Relaxed structures: Fd-3m ZnAl2O4(100) on P63/mmc CuAlO2(10-10)

2 cells of ZnAl2O4(100) on 2 of CuAlO2(10-10), with [011] along [1-210]; the film is strained by −0.6% and −0.9% in the plane and +0.9% along its normal. The learned potential PET-MAD placed the film on the substrate, for up to three pairs of terminations. DFT then relaxed up to 6 Å on each side of the interface, with the rest of the substrate held and the rest of the film rigid, and the same atoms of each slab alone.

The interface (68 Al, 32 Cu, 136 O and 18 Zn atoms), relaxed in r2SCAN+rVV10:
254
Lattice="5.667 0 0 0 11.297 0 0 0 51.84" pbc="T T F"
O 0 0.961 6.626
O 2.833 0.961 6.626
Cu 0 2.819 6.597
Cu 2.834 2.819 6.597
O 2.831 4.678 6.628
O 5.665 4.678 6.628
Al 1.416 0.203 7.445
Al 4.25 0.203 7.445
Al 1.415 5.437 7.444
Al 4.249 5.437 7.444
O 2.831 6.596 8.154
O 5.665 6.596 8.154
O 2.833 10.343 8.156
O 5.666 10.343 8.156
Cu 2.831 8.469 8.254
Cu 5.665 8.469 8.254
O 1.417 0.965 9.132
O 4.251 0.965 9.132
Cu 1.416 2.822 9.13
Cu 4.249 2.822 9.13
O 1.416 4.679 9.133
O 4.249 4.679 9.133
Al 2.833 5.67 9.89
Al 5.666 5.67 9.89
Al 0 11.273 9.891
Al 2.833 11.273 9.891
O 1.416 6.624 10.704
O 4.25 6.624 10.704
Cu 1.418 8.472 10.695
Cu 4.251 8.472 10.695
O 1.417 10.319 10.705
O 4.251 10.319 10.705
O 0 0.956 11.536
O 2.834 0.956 11.536
Cu 0.001 2.824 11.533
Cu 2.834 2.824 11.533
O 2.833 4.691 11.536
O 5.666 4.691 11.536
Al 1.417 0 12.353
Al 4.25 0 12.353
Al 1.417 5.649 12.353
Al 4.25 5.649 12.353
O 0 6.611 13.171
O 2.834 6.611 13.171
Cu 0 8.473 13.171
Cu 2.834 8.473 13.171
O 0 10.334 13.171
O 2.834 10.334 13.171
O 1.417 0.963 13.989
O 4.25 0.963 13.989
Cu 1.417 2.824 13.989
Cu 4.25 2.824 13.989
O 1.417 4.686 13.989
O 4.25 4.686 13.989
Al 0 0 14.807
Al 2.834 0 14.807
Al 0 5.649 14.807
Al 2.834 5.649 14.807
O 1.417 6.611 15.625
O 4.25 6.611 15.625
Cu 1.417 8.473 15.625
Cu 4.25 8.473 15.625
O 1.417 10.334 15.625
O 4.25 10.334 15.625
O 0 0.963 16.443
O 2.834 0.963 16.443
Cu 0 2.824 16.443
Cu 2.834 2.824 16.443
O 0 4.686 16.443
O 2.834 4.686 16.443
Al 1.417 0 17.261
Al 4.25 0 17.261
Al 1.417 5.649 17.261
Al 4.25 5.649 17.261
O 0 6.611 18.079
O 2.834 6.611 18.079
Cu 0 8.473 18.079
Cu 2.834 8.473 18.079
O 0 10.334 18.079
O 2.834 10.334 18.079
O 1.417 0.963 18.897
O 4.25 0.963 18.897
Cu 1.417 2.824 18.897
Cu 4.25 2.824 18.897
O 1.417 4.686 18.897
O 4.25 4.686 18.897
Al 0 0 19.715
Al 2.834 0 19.715
Al 0 5.649 19.715
Al 2.834 5.649 19.715
Cu 1.419 8.457 20.509
Cu 4.233 8.462 20.484
O 1.402 10.322 20.497
O 4.249 10.328 20.485
O 1.432 6.592 20.555
O 4.256 6.59 20.561
O 2.814 0.958 21.363
O 5.656 0.958 21.354
Cu 0.017 2.806 21.388
Cu 2.822 2.803 21.382
O 0.024 4.662 21.383
O 2.849 4.657 21.387
Al 4.247 11.279 22.145
Al 1.439 5.593 22.218
Al 4.292 5.596 22.208
Al 1.37 11.25 22.157
Cu 5.545 8.437 22.713
O 2.834 10.246 22.778
Cu 2.862 8.383 22.874
O 5.604 10.271 22.891
O 0.074 6.59 22.999
O 2.863 6.512 23.059
Cu 4.242 2.663 23.793
O 4.293 4.524 23.845
O 1.37 0.793 23.889
O 4.228 0.829 23.9
Cu 1.455 2.692 23.907
O 1.422 4.651 23.989
Al 2.792 11.004 24.435
Cu 1 7.594 24.616
Al 2.982 5.524 24.695
Al 5.636 10.963 24.757
Al 5.582 5.29 24.91
O 1.476 9.838 24.924
Cu 4.224 8.353 25.325
O 4.068 10.164 25.332
O 4.375 6.549 25.351
O 2.164 2.069 26.19
O 2.768 4.883 26.327
O 1.812 7.694 26.306
O 0.153 4.57 26.511
Al 1.341 9.361 26.611
Al 1.667 3.624 26.734
O 0.36 10.861 26.738
Zn 2.706 6.449 27.486
Zn 2.687 1.074 27.647
Al 5.48 4.899 28.383
O 1.177 9.144 28.426
O 4.392 9.141 28.449
O 1.19 3.459 28.488
O 4.367 3.451 28.541
Al 5.525 10.626 28.479
O 4.276 6.357 28.642
O 4.261 0.728 28.698
O 1.099 6.324 28.692
Al 5.545 7.779 28.746
O 1.148 0.769 28.828
Al 5.551 2.156 28.845
Zn 2.805 3.471 29.637
Zn 2.816 9.113 29.557
O 5.523 5.053 30.486
O 5.526 10.695 30.487
O 5.519 1.906 30.642
Al 1.281 6.267 30.611
Al 4.118 6.279 30.626
O 5.538 7.561 30.561
Al 1.286 0.629 30.671
Al 4.11 0.626 30.662
O 2.705 7.552 30.741
O 2.708 1.904 30.786
O 2.702 5.029 30.757
O 2.704 10.659 30.758
Zn 5.533 3.545 31.68
Zn 5.536 9.158 31.666
O 1.439 0.635 32.549
O 3.964 0.634 32.549
O 1.439 6.283 32.549
O 3.964 6.283 32.549
Al 2.701 2.047 32.679
Al 2.701 4.871 32.681
Al 2.701 7.696 32.679
Al 2.701 10.52 32.681
O 1.438 3.459 32.81
O 3.965 3.459 32.81
O 1.438 9.107 32.81
O 3.965 9.107 32.81
Zn 5.535 0.635 33.687
Zn 5.535 6.283 33.687
O 2.701 2.189 34.588
O 2.702 4.729 34.588
O 2.701 7.837 34.588
O 2.702 10.377 34.588
Al 1.284 3.459 34.714
Al 4.118 3.458 34.714
Al 1.284 9.107 34.714
Al 4.118 9.107 34.714
O 5.535 2.188 34.84
O 5.535 4.729 34.84
O 5.535 7.837 34.84
O 5.535 10.378 34.84
Zn 2.701 0.635 35.74
Zn 2.701 6.283 35.74
O 1.131 3.459 36.617
O 4.272 3.459 36.617
O 1.131 9.107 36.617
O 4.272 9.107 36.617
Al 5.535 2.047 36.749
Al 5.535 4.871 36.747
Al 5.535 7.695 36.749
Al 5.535 10.52 36.747
O 1.131 0.635 36.879
O 4.272 0.635 36.879
O 1.131 6.283 36.879
O 4.272 6.283 36.879
Zn 2.701 3.459 37.755
Zn 2.701 9.108 37.755
O 5.535 1.905 38.656
O 5.534 5.013 38.656
O 5.535 7.553 38.656
O 5.534 10.661 38.656
Al 1.285 0.634 38.782
Al 4.118 0.634 38.782
Al 1.285 6.283 38.782
Al 4.118 6.283 38.782
O 2.702 1.905 38.908
O 2.701 5.012 38.908
O 2.702 7.554 38.908
O 2.701 10.661 38.908
Zn 5.464 3.459 39.794
Zn 5.464 9.108 39.794
O 1.428 0.643 40.687
O 3.967 0.634 40.703
O 1.428 6.292 40.687
O 3.967 6.283 40.703
Al 2.724 2.032 40.828
Al 2.685 4.858 40.801
Al 2.724 7.681 40.828
Al 2.685 10.507 40.801
O 1.417 3.387 40.862
O 1.417 9.036 40.862
O 3.939 3.45 40.981
O 3.939 9.099 40.981
Zn 5.535 0.819 41.827
Zn 5.535 6.468 41.827
O 2.567 4.716 42.636
O 2.567 10.365 42.636
Al 1.201 3.408 42.67
Al 1.201 9.056 42.67
O 2.646 2.209 42.905
O 5.628 4.779 42.896
O 2.646 7.858 42.905
O 5.628 10.428 42.896
Al 4.031 3.574 43.019
Al 4.031 9.222 43.019
O 5.444 2.333 43.058
O 5.444 7.981 43.058
Zn 2.548 0.449 44.061
Zn 2.548 6.098 44.061
Al 5.456 5.394 44.575
Al 5.456 11.043 44.575
O 3.932 4.648 44.716
O 3.932 10.296 44.716
O 1.122 0.446 45.258
O 1.122 6.094 45.258

The strained slab of Fd-3m ZnAl2O4(100) alone (36 Al, 72 O and 18 Zn atoms), relaxed in r2SCAN+rVV10:
126
Lattice="5.667 0 0 0 11.297 0 0 0 33.6" pbc="T T F"
O 2.482 2.191 7.271
O 2.482 7.839 7.271
O 1.013 5.051 7.809
O 1.013 10.699 7.809
Al 1.748 3.522 7.916
Al 1.748 9.171 7.916
Zn 2.507 0.765 8.461
Zn 2.507 6.413 8.461
O 4.422 3.528 9.476
Al 5.646 4.943 9.515
O 4.422 9.177 9.476
Al 5.646 10.591 9.515
O 4.281 0.675 9.644
O 1.196 3.354 9.623
O 4.281 6.324 9.644
O 1.196 9.003 9.623
O 1.132 0.748 9.896
Al 5.494 2.115 9.869
O 1.132 6.396 9.896
Al 5.494 7.763 9.869
Zn 2.889 3.435 10.681
Zn 2.889 9.084 10.681
O 5.534 5.031 11.555
O 5.534 10.68 11.555
Al 1.28 0.628 11.729
Al 4.105 0.591 11.697
O 5.474 1.895 11.675
Al 4.106 6.24 11.697
Al 1.28 6.277 11.729
O 5.474 7.543 11.675
O 2.713 1.885 11.841
O 2.706 4.996 11.823
O 2.713 7.534 11.841
O 2.706 10.644 11.823
Zn 5.54 3.511 12.748
Zn 5.54 9.159 12.748
O 1.443 0.614 13.619
O 3.969 0.614 13.62
O 1.443 6.262 13.619
O 3.969 6.262 13.62
Al 2.706 2.026 13.749
Al 2.706 7.675 13.749
Al 2.706 4.85 13.751
Al 2.706 10.499 13.751
O 1.443 3.438 13.881
O 3.969 3.438 13.881
O 1.443 9.086 13.881
O 3.969 9.086 13.881
Zn 5.54 0.614 14.757
Zn 5.54 6.262 14.757
O 2.705 2.168 15.658
O 2.707 4.708 15.659
O 2.705 7.816 15.658
O 2.707 10.357 15.659
Al 1.289 3.438 15.784
Al 4.123 3.438 15.784
Al 1.289 9.086 15.784
Al 4.123 9.086 15.784
O 5.539 2.167 15.911
O 5.54 4.709 15.91
O 5.539 7.816 15.911
O 5.54 10.357 15.91
Zn 2.706 0.614 16.811
Zn 2.706 6.262 16.811
O 1.135 3.438 17.688
O 4.277 3.438 17.688
O 1.135 9.086 17.688
O 4.277 9.087 17.688
Al 5.539 2.026 17.82
Al 5.54 4.85 17.817
Al 5.539 7.675 17.82
Al 5.54 10.499 17.817
O 1.136 0.614 17.949
O 4.276 0.614 17.949
O 1.136 6.262 17.949
O 4.276 6.262 17.949
Zn 2.706 3.438 18.826
Zn 2.706 9.087 18.826
O 5.54 1.884 19.727
O 5.539 4.992 19.727
O 5.54 7.532 19.727
O 5.539 10.64 19.727
Al 1.289 0.613 19.852
Al 4.123 0.614 19.853
Al 1.289 6.262 19.852
Al 4.123 6.262 19.853
O 2.706 1.884 19.978
O 2.706 4.991 19.979
O 2.706 7.533 19.978
O 2.706 10.64 19.979
Zn 5.468 3.438 20.865
Zn 5.468 9.087 20.865
O 1.433 0.622 21.757
O 3.972 0.613 21.773
O 1.433 6.271 21.757
O 3.972 6.262 21.773
Al 2.729 2.011 21.898
O 1.421 3.366 21.933
Al 2.689 4.837 21.872
Al 2.729 7.66 21.898
O 1.421 9.015 21.933
Al 2.689 10.486 21.872
O 3.943 3.43 22.051
O 3.943 9.078 22.051
Zn 5.54 0.798 22.898
Zn 5.54 6.447 22.898
Al 1.205 3.387 23.741
O 2.572 4.695 23.706
Al 1.205 9.036 23.741
O 2.572 10.344 23.706
O 2.651 2.188 23.976
O 5.632 4.758 23.967
O 2.651 7.837 23.976
O 5.632 10.407 23.967
O 5.449 2.312 24.128
Al 4.036 3.553 24.089
O 5.449 7.96 24.128
Al 4.036 9.201 24.089
Zn 2.552 0.428 25.131
Zn 2.552 6.077 25.131
Al 5.46 5.373 25.646
Al 5.46 11.022 25.646
O 3.937 4.627 25.787
O 3.937 10.275 25.787
O 1.127 0.425 26.328
O 1.127 6.073 26.328

The interface (68 Al, 32 Cu, 136 O and 18 Zn atoms), relaxed in r2SCAN+rVV10:
254
Lattice="5.667 0 0 0 11.297 0 0 0 51.84" pbc="T T F"
O 0 0.961 6.624
O 2.833 0.961 6.624
Cu 0 2.819 6.595
Cu 2.834 2.819 6.595
O 2.831 4.678 6.626
O 5.665 4.678 6.626
Al 1.416 0.203 7.443
Al 4.25 0.203 7.443
Al 1.415 5.437 7.442
Al 4.249 5.437 7.442
O 2.831 6.596 8.152
O 5.665 6.596 8.152
O 2.833 10.343 8.155
O 5.666 10.343 8.155
Cu 2.831 8.469 8.252
Cu 5.665 8.469 8.252
O 1.417 0.965 9.13
O 4.251 0.965 9.13
Cu 1.416 2.822 9.128
Cu 4.249 2.822 9.128
O 1.416 4.679 9.131
O 4.249 4.679 9.131
Al 2.833 5.67 9.888
Al 5.666 5.67 9.888
Al 0 11.273 9.889
Al 2.833 11.273 9.889
O 1.416 6.624 10.702
O 4.25 6.624 10.702
Cu 1.418 8.472 10.693
Cu 4.251 8.472 10.693
O 1.417 10.319 10.703
O 4.251 10.319 10.703
O 0 0.956 11.534
O 2.834 0.956 11.534
Cu 0.001 2.824 11.531
Cu 2.834 2.824 11.531
O 2.833 4.691 11.534
O 5.666 4.691 11.534
Al 1.417 0 12.351
Al 4.25 0 12.351
Al 1.417 5.649 12.351
Al 4.25 5.649 12.351
O 0 6.611 13.169
O 2.834 6.611 13.169
Cu 0 8.473 13.169
Cu 2.834 8.473 13.169
O 0 10.334 13.169
O 2.834 10.334 13.169
O 1.417 0.963 13.987
O 4.25 0.963 13.987
Cu 1.417 2.824 13.987
Cu 4.25 2.824 13.987
O 1.417 4.686 13.987
O 4.25 4.686 13.987
Al 0 0 14.805
Al 2.834 0 14.805
Al 0 5.649 14.805
Al 2.834 5.649 14.805
O 1.417 6.611 15.623
O 4.25 6.611 15.623
Cu 1.417 8.473 15.623
Cu 4.25 8.473 15.623
O 1.417 10.334 15.623
O 4.25 10.334 15.623
O 0 0.963 16.441
O 2.834 0.963 16.441
Cu 0 2.824 16.441
Cu 2.834 2.824 16.441
O 0 4.686 16.441
O 2.834 4.686 16.441
Al 1.417 0 17.259
Al 4.25 0 17.259
Al 1.417 5.649 17.259
Al 4.25 5.649 17.259
O 0 6.611 18.077
O 2.834 6.611 18.077
Cu 0 8.473 18.077
Cu 2.834 8.473 18.077
O 0 10.334 18.077
O 2.834 10.334 18.077
O 1.417 0.963 18.895
O 4.25 0.963 18.895
Cu 1.417 2.824 18.895
Cu 4.25 2.824 18.895
O 1.417 4.686 18.895
O 4.25 4.686 18.895
Al 0 0 19.713
Al 2.834 0 19.713
Al 0 5.649 19.713
Al 2.834 5.649 19.713
O 1.421 6.622 20.511
O 4.246 6.622 20.512
Cu 1.418 8.482 20.539
Cu 4.248 8.48 20.533
O 1.415 10.339 20.556
O 4.249 10.335 20.552
Cu 2.833 2.82 21.348
Cu 5.666 2.825 21.336
O 0 4.688 21.329
O 2.834 4.681 21.336
O 2.833 0.962 21.372
O 5.663 0.965 21.361
Al 1.422 5.657 22.134
Al 4.244 5.664 22.129
Al 1.41 0.017 22.217
Al 4.249 0 22.198
O 0.007 6.658 22.883
O 2.826 6.604 22.957
Cu 0.029 8.526 23.005
Cu 2.808 8.488 23.018
O 2.824 10.371 23.064
O 5.665 10.385 23.061
Cu 4.295 2.847 23.702
Cu 1.374 2.854 23.723
O 4.266 1.014 23.837
O 1.376 4.696 23.79
O 4.298 4.676 23.768
O 1.394 1.015 23.859
Al 5.649 5.827 24.504
Al 2.86 5.537 24.587
Al 5.606 0.097 24.736
Al 2.879 0.155 24.697
Cu 4.323 8.455 25.186
O 4.246 6.586 25.317
O 1.353 6.58 25.397
Cu 1.306 8.562 25.367
O 4.223 10.374 25.5
O 1.4 10.541 25.617
O 2.869 1.356 26.243
O 2.79 4.76 26.295
O 0.028 1.399 26.537
Al 1.49 0.549 26.824
Al 2.422 6.411 26.894
O 2.709 8.118 26.852
Zn 2.818 3.094 27.155
Zn 3.606 9.672 27.3
Al 5.43 1.682 28.339
O 1.304 5.997 28.362
O 4.437 0.079 28.538
O 1.277 0.179 28.527
O 4.506 5.964 28.489
O 1.189 3.11 28.574
O 4.31 3.13 28.607
Al 5.649 4.547 28.668
Al 0.025 7.352 28.785
O 4.469 8.771 28.843
O 1.226 8.762 28.892
Al 0.071 10.157 28.966
Zn 2.915 5.898 29.632
Zn 2.887 0.208 29.675
O 5.606 1.818 30.44
O 5.648 4.324 30.508
Al 1.384 3.03 30.561
Al 4.206 3.055 30.607
O 5.653 7.429 30.638
Al 1.427 8.691 30.715
Al 4.232 8.707 30.721
O 2.796 1.797 30.756
O 2.801 4.317 30.755
O 2.831 7.42 30.816
O 2.827 9.971 30.833
O 5.664 9.984 30.753
Zn 5.643 0.353 31.721
Zn 5.645 5.844 31.73
O 1.547 3.048 32.582
O 4.072 3.048 32.582
O 1.547 8.697 32.582
O 4.072 8.697 32.582
Al 2.809 1.636 32.714
Al 2.809 4.461 32.712
Al 2.809 7.285 32.714
Al 2.809 10.109 32.712
O 1.546 0.224 32.844
O 4.073 0.224 32.844
O 1.546 5.872 32.844
O 4.073 5.872 32.844
Zn 5.643 3.049 33.72
Zn 5.643 8.697 33.72
O 2.81 1.494 34.621
O 2.809 4.602 34.621
O 2.81 7.143 34.621
O 2.809 10.251 34.621
Al 1.393 0.224 34.747
Al 4.226 0.224 34.747
Al 1.393 5.872 34.747
Al 4.226 5.872 34.747
O 5.643 1.495 34.873
O 5.643 4.602 34.873
O 5.643 7.143 34.873
O 5.643 10.25 34.873
Zn 2.809 3.049 35.774
Zn 2.809 8.697 35.774
O 1.239 0.224 36.651
O 4.38 0.224 36.651
O 1.239 5.872 36.651
O 4.38 5.873 36.651
Al 5.643 1.636 36.78
Al 5.643 4.46 36.782
Al 5.643 7.285 36.78
Al 5.643 10.109 36.782
O 1.239 3.048 36.912
O 4.38 3.048 36.912
O 1.239 8.697 36.912
O 4.38 8.697 36.912
Zn 2.809 0.224 37.788
Zn 2.809 5.873 37.788
O 5.642 1.778 38.689
O 5.643 4.318 38.69
O 5.642 7.427 38.689
O 5.643 9.967 38.69
Al 1.393 3.048 38.815
Al 4.226 3.048 38.816
Al 1.393 8.696 38.815
Al 4.226 8.697 38.816
O 2.809 1.778 38.942
O 2.81 4.319 38.941
O 2.809 7.426 38.942
O 2.81 9.967 38.941
Zn 5.572 0.225 39.829
Zn 5.572 5.873 39.829
O 4.075 3.046 40.735
O 1.538 3.055 40.72
O 1.538 8.704 40.72
O 4.075 8.695 40.735
Al 2.793 1.623 40.835
Al 2.793 7.271 40.835
O 1.526 0.152 40.895
Al 2.834 4.445 40.863
O 1.526 5.801 40.895
Al 2.834 10.094 40.863
O 4.047 0.217 41.014
O 4.047 5.865 41.014
Zn 5.644 3.231 41.857
Zn 5.644 8.88 41.857
Al 1.31 0.172 42.704
O 2.673 1.48 42.669
Al 1.31 5.82 42.704
O 2.673 7.129 42.669
O 0.07 1.542 42.93
O 2.755 4.622 42.936
O 0.07 7.191 42.93
O 2.755 10.271 42.936
Al 4.141 0.341 43.048
Al 4.141 5.989 43.048
O 5.552 4.744 43.089
O 5.552 10.392 43.089
Zn 2.661 2.858 44.102
Zn 2.661 8.506 44.102
Al 5.563 2.174 44.605
Al 5.563 7.822 44.605
O 4.04 1.425 44.748
O 4.04 7.074 44.748
O 1.229 2.87 45.289
O 1.229 8.518 45.289

The strained slab of Fd-3m ZnAl2O4(100) alone (36 Al, 72 O and 18 Zn atoms), relaxed in r2SCAN+rVV10:
126
Lattice="5.667 0 0 0 11.297 0 0 0 33.6" pbc="T T F"
O 2.652 5.03 7.149
O 2.428 8.049 7.543
O 5.627 1.741 7.723
Al 2.258 6.438 7.928
O 2.801 1.813 7.957
Zn 2.876 3.724 8.347
Al 1.293 1.614 8.725
Al 4.3 1.554 8.721
Zn 2.801 9.169 8.933
O 1.274 6.04 9.461
O 4.253 0.003 9.589
O 1.3 0.069 9.619
O 4.486 5.915 9.641
O 4.284 3.146 9.784
O 1.317 3.193 9.78
Al 5.622 4.457 9.837
Al 5.63 7.303 9.947
O 4.401 8.721 9.959
O 1.178 8.758 10.009
Al 5.634 10.235 10.025
Zn 2.886 5.85 10.794
Zn 2.785 0.189 10.873
O 5.652 4.342 11.662
O 5.636 1.858 11.783
Al 1.372 3.014 11.775
Al 4.235 3.007 11.781
O 5.635 7.428 11.784
O 5.613 9.977 11.837
O 2.801 1.779 11.932
O 2.806 4.308 11.945
Al 1.377 8.698 11.892
Al 4.21 8.694 11.888
O 2.798 7.415 11.961
O 2.796 9.938 11.993
Zn 5.632 0.338 12.888
Zn 5.634 5.824 12.903
O 1.536 3.041 13.756
O 4.062 3.041 13.756
O 1.536 8.69 13.756
O 4.062 8.689 13.756
Al 2.799 1.629 13.888
Al 2.799 4.453 13.886
Al 2.799 7.277 13.888
Al 2.799 10.102 13.886
O 1.536 0.217 14.018
O 4.062 0.217 14.018
O 1.536 5.865 14.018
O 4.062 5.865 14.018
Zn 5.633 3.041 14.894
Zn 5.633 8.69 14.894
O 2.8 1.487 15.795
O 2.798 4.595 15.795
O 2.8 7.135 15.795
O 2.798 10.243 15.795
Al 1.382 0.216 15.921
Al 4.216 0.216 15.921
Al 1.382 5.865 15.921
Al 4.216 5.865 15.921
O 5.633 1.487 16.047
O 5.632 4.594 16.047
O 5.633 7.136 16.047
O 5.632 10.243 16.047
Zn 2.799 3.041 16.948
Zn 2.799 8.69 16.948
O 1.228 0.216 17.825
O 4.37 0.217 17.824
O 1.228 5.865 17.825
O 4.37 5.865 17.824
Al 5.633 1.629 17.954
Al 5.632 4.453 17.956
Al 5.633 7.278 17.954
Al 5.632 10.102 17.956
O 1.229 3.041 18.086
O 4.369 3.041 18.086
O 1.229 8.689 18.086
O 4.369 8.689 18.086
Zn 2.799 0.217 18.962
Zn 2.799 5.865 18.962
O 5.632 1.771 19.863
O 5.633 4.311 19.863
O 5.632 7.419 19.863
O 5.633 9.96 19.863
Al 1.382 3.041 19.989
Al 4.216 3.041 19.989
Al 1.382 8.689 19.989
Al 4.216 8.689 19.989
O 2.799 1.77 20.116
O 2.799 4.311 20.115
O 2.799 7.419 20.116
O 2.799 9.96 20.115
Zn 5.562 0.217 21.003
Zn 5.562 5.866 21.003
O 1.527 3.048 21.894
O 4.064 3.039 21.909
O 1.527 8.697 21.894
O 4.064 8.687 21.909
Al 2.782 1.615 22.009
Al 2.824 4.438 22.037
Al 2.782 7.264 22.009
Al 2.824 10.086 22.037
O 1.516 0.145 22.069
O 1.516 5.793 22.069
O 4.037 0.209 22.188
O 4.037 5.858 22.188
Zn 5.633 3.224 23.031
Zn 5.633 8.872 23.031
O 2.663 1.473 23.843
O 2.663 7.122 23.843
Al 1.3 0.164 23.878
Al 1.3 5.813 23.878
O 0.06 1.535 24.104
O 2.745 4.615 24.11
O 0.06 7.184 24.104
O 2.745 10.264 24.11
Al 4.13 0.333 24.222
Al 4.13 5.982 24.222
O 5.542 4.736 24.263
O 5.542 10.385 24.263
Zn 2.651 2.85 25.276
Zn 2.651 8.499 25.276
Al 5.553 2.166 25.779
Al 5.553 7.815 25.779
O 4.029 1.418 25.921
O 4.029 7.066 25.921
O 1.219 2.863 26.463
O 1.219 8.511 26.463
